Relaxed crystal structures

Tm2Mn2O7 (Fd-3m), relaxed in r2SCAN:
{"group": "Fd-3m", "origin": 2, "cell": {"a": 9.797}, "sites": [["Tm", "16c", 0, 0, 0], ["Mn", "16d", 0.5, 0.5, 0.5], ["O", "8a", 0.125, 0.125, 0.125], ["O", "48f", 0.4201, 0.125, 0.125]]}

Hg2Ni2OF6 (Fd-3m), relaxed in r2SCAN:
{"group": "Fd-3m", "origin": 2, "cell": {"a": 10.346}, "sites": [["Hg", "16c", 0, 0, 0], ["Ni", "16d", 0.5, 0.5, 0.5], ["O", "8a", 0.125, 0.125, 0.125], ["F", "48f", 0.4271, 0.125, 0.125]]}
